Relaxed crystal structures

Ni5Rh4Pt (I41/a), relaxed in r2SCAN:
{"group": "I4_1/a", "origin": 1, "cell": {"a": 8.201, "c": 7.486}, "sites": [["Ni", "4a", 0, 0, 0], ["Ni", "16f", 0.3995, 0.1982, -0.0012], ["Pt", "4b", 0, 0, 0.5], ["Rh", "16f", 0.3998, 0.2011, 0.5018]]}
